Relaxed surfaces of HoBO3 (R-3c)

Miller indices refer to the conventional cell with roughly a = 5.0 Å, c = 16.7 Å. A slab's termination, or an adsorbate's site, needn't be the most stable one. Unless it was free, the lattice is the bulk crystal's, which may come from another functional.

A (10-14) slab (8 B, 8 Ho and 24 O atoms), relaxed in r2SCAN:
40
Lattice="4.9524 0 0 0 7.9297 0 0 0 25.9074" pbc="T T F"
O 1 2.122 7.829
O 3.952 6.087 7.829
O 3.654 2.683 8.365
O 1.299 6.648 8.365
Ho 2.453 0.693 8.546
B 0.07 2.835 8.505
Ho 2.499 4.658 8.546
B 4.882 6.8 8.505
O 0.524 3.84 9.381
O 4.428 7.805 9.381
O 1.907 1.058 10.626
O 3.046 5.023 10.626
Ho 4.95 0.145 11.514
B 2.477 2.009 11.452
O 3.842 2.119 11.533
Ho 0.002 4.11 11.514
B 2.475 5.974 11.452
O 1.11 6.084 11.533
O 1.67 2.789 12.246
O 3.283 6.753 12.246
O 0.806 0.304 13.662
O 4.146 4.269 13.662
O 3.587 0.974 14.374
Ho 2.478 2.948 14.394
O 1.366 4.939 14.374
Ho 2.474 6.913 14.394
B 4.951 1.084 14.455
B 0.001 5.049 14.455
O 0.569 2.035 15.282
O 4.383 5.999 15.282
O 3.001 3.218 16.526
O 1.952 7.183 16.526
B 2.406 0.258 17.402
Ho 0.023 2.4 17.361
B 2.546 4.223 17.402
Ho 4.929 6.365 17.361
O 3.775 0.41 17.543
O 1.178 4.374 17.543
O 1.476 0.971 18.078
O 3.476 4.936 18.078

A (01-12) slab (6 B, 6 Ho and 18 O atoms), relaxed in r2SCAN:
30
Lattice="4.9524 0 0 0 6.1931 0 0 0 26.7533" pbc="T T F"
O 3.841 4.629 8.008
B 0.152 4.439 8.392
O 1.034 5.518 8.61
O 0.64 3.173 8.795
Ho 0.106 1.11 9.558
Ho 2.517 4.195 9.608
O 3.104 2.02 10.248
O 4.125 5.504 10.645
B 2.467 1.609 11.415
O 1.081 1.663 11.433
O 1.329 4.836 11.5
B 4.905 4.853 11.558
O 3.141 1.176 12.523
O 4.255 4.184 12.582
Ho 0 2.233 13.377
Ho 2.476 5.329 13.377
O 0.697 0.282 14.171
O 1.811 3.289 14.23
B 0.047 5.806 15.196
O 3.871 2.803 15.32
B 2.485 2.857 15.339
O 3.623 5.823 15.253
O 0.828 5.154 16.108
O 1.848 2.446 16.505
Ho 2.435 0.271 17.146
Ho 4.846 3.356 17.196
O 4.313 1.293 17.958
O 3.919 5.141 18.144
B 4.8 0.027 18.361
O 1.111 6.03 18.745
